Relaxed structures: AlN/Al0.9375Ga0.0625N on AlN(0001)

Each layer is strained to the substrate's lattice, and an alloy is one quasirandom cell.

A superlattice of the two layers (Al47GaN48), relaxed in r2SCAN:
96
Lattice="6.204 0 0 -3.102 5.3728 0 0 0 29.8791" pbc="T T T"
N 1.55 0.896 0.635
N 4.654 0.896 0.635
N 0 3.581 0.635
N 3.102 3.582 0.631
Al 0 1.791 1.226
Al 3.102 1.792 1.223
Al -1.552 4.477 1.223
Al 1.552 4.477 1.223
N 0 1.791 3.123
N 3.102 1.791 3.121
N -1.551 4.477 3.121
N 1.551 4.477 3.121
Al 1.551 0.895 3.712
Al 4.653 0.895 3.712
Al 0 3.582 3.712
Al 3.102 3.582 3.712
N 1.551 0.895 5.609
N 4.653 0.895 5.609
N 0 3.582 5.609
N 3.102 3.582 5.609
Al 0 1.791 6.2
Al 3.102 1.791 6.199
Al -1.551 4.477 6.199
Al 1.551 4.477 6.199
N 0 1.791 8.097
N 3.102 1.791 8.097
N -1.551 4.477 8.097
N 1.551 4.477 8.097
Al 1.551 0.895 8.687
Al 4.653 0.895 8.687
Al 0 3.582 8.687
Al 3.102 3.582 8.687
N 1.551 0.895 10.585
N 4.653 0.895 10.585
N 0 3.582 10.585
N 3.102 3.582 10.584
Al 0 1.791 11.175
Al 3.102 1.791 11.175
Al -1.551 4.477 11.175
Al 1.551 4.477 11.174
N 0 1.791 13.072
N 3.102 1.791 13.072
N -1.551 4.477 13.072
N 1.551 4.477 13.072
Al 1.551 0.895 13.662
Al 4.653 0.895 13.662
Al 0 3.582 13.662
Al 3.102 3.582 13.662
N 1.551 0.895 15.558
N 4.653 0.895 15.558
N 0 3.582 15.558
N 3.102 3.582 15.558
Al 0 1.791 16.146
Al 3.102 1.791 16.148
Al -1.551 4.477 16.148
Al 1.551 4.477 16.148
N 0 1.791 18.04
N 3.102 1.791 18.045
N -1.551 4.477 18.045
N 1.551 4.477 18.045
Al 1.55 0.896 18.632
Al 4.654 0.896 18.632
Al 0 3.58 18.632
Al 3.102 3.582 18.637
N 1.549 0.897 20.527
N 4.655 0.897 20.527
N 0 3.579 20.527
N 3.102 3.582 20.536
Al 0 1.791 21.126
Al 3.102 1.787 21.116
Al -1.548 4.479 21.116
Al 1.548 4.479 21.116
N 0 1.791 23.031
N 3.102 1.751 23.01
N -1.516 4.497 23.01
N 1.516 4.497 23.01
Al 1.55 0.896 23.624
Al 4.654 0.896 23.624
Al 0 3.581 23.624
Ga 3.102 3.582 23.629
N 1.551 0.895 25.526
N 4.653 0.895 25.526
N 0 3.582 25.526
N 3.102 3.582 25.585
Al 0 1.791 26.12
Al 3.102 1.784 26.131
Al -1.545 4.481 26.131
Al 1.545 4.481 26.131
N 0 1.791 28.021
N 3.102 1.787 28.027
N -1.548 4.479 28.027
N 1.548 4.479 28.027
Al 1.55 0.896 28.617
Al 4.654 0.896 28.617
Al 0 3.581 28.617
Al 3.102 3.582 28.61

A superlattice of the two layers (Al47GaN48), relaxed in r2SCAN:
96
Lattice="6.204 0 0 -3.102 5.3728 0 0 0 29.8791" pbc="T T T"
N 0 1.791 0.631
N 3.102 1.791 0.63
N -1.551 4.477 0.63
N 1.551 4.477 0.63
Al 1.551 0.895 1.22
Al 4.653 0.895 1.22
Al 0 3.582 1.22
Al 3.102 3.582 1.221
N 1.551 0.895 3.118
N 4.653 0.895 3.118
N 0 3.582 3.118
N 3.102 3.582 3.119
Al 0 1.791 3.708
Al 3.102 1.791 3.708
Al -1.551 4.477 3.708
Al 1.551 4.477 3.708
N 0 1.791 5.605
N 3.102 1.791 5.606
N -1.551 4.477 5.606
N 1.551 4.477 5.606
Al 1.551 0.896 6.196
Al 4.653 0.896 6.196
Al 0 3.582 6.196
Al 3.102 3.582 6.196
N 1.551 0.896 8.093
N 4.653 0.896 8.093
N 0 3.582 8.093
N 3.102 3.582 8.093
Al 0 1.791 8.683
Al 3.102 1.791 8.683
Al -1.551 4.477 8.683
Al 1.551 4.477 8.683
N 0 1.791 10.581
N 3.102 1.791 10.58
N -1.551 4.477 10.58
N 1.551 4.477 10.58
Al 1.551 0.895 11.17
Al 4.653 0.895 11.17
Al 0 3.582 11.17
Al 3.102 3.582 11.17
N 1.552 0.895 13.067
N 4.652 0.895 13.067
N 0 3.583 13.067
N 3.102 3.582 13.066
Al 0 1.791 13.655
Al 3.102 1.791 13.657
Al -1.551 4.477 13.657
Al 1.551 4.477 13.657
N 0 1.791 15.548
N 3.102 1.791 15.553
N -1.551 4.477 15.553
N 1.551 4.477 15.553
Al 1.55 0.896 16.14
Al 4.654 0.896 16.14
Al 0 3.58 16.14
Al 3.102 3.582 16.145
N 1.549 0.897 18.036
N 4.655 0.897 18.036
N 0 3.579 18.036
N 3.102 3.582 18.044
Al 0 1.791 18.634
Al 3.102 1.787 18.625
Al -1.548 4.479 18.625
Al 1.548 4.479 18.625
N 0 1.791 20.539
N 3.102 1.751 20.519
N -1.516 4.497 20.519
N 1.516 4.497 20.519
Al 1.55 0.896 21.132
Al 4.654 0.896 21.132
Al 0 3.581 21.132
Ga 3.102 3.582 21.138
N 1.551 0.895 23.034
N 4.653 0.895 23.034
N 0 3.582 23.034
N 3.102 3.582 23.095
Al 0 1.791 23.628
Al 3.102 1.784 23.639
Al -1.545 4.481 23.639
Al 1.545 4.481 23.639
N 0 1.791 25.529
N 3.102 1.788 25.536
N -1.548 4.479 25.536
N 1.548 4.479 25.536
Al 1.55 0.896 26.125
Al 4.654 0.896 26.125
Al 0 3.581 26.125
Al 3.102 3.582 26.119
N 1.55 0.896 28.022
N 4.654 0.896 28.022
N 0 3.581 28.022
N 3.102 3.582 28.02
Al 0 1.791 28.614
Al 3.102 1.791 28.611
Al -1.551 4.477 28.611
Al 1.551 4.477 28.611
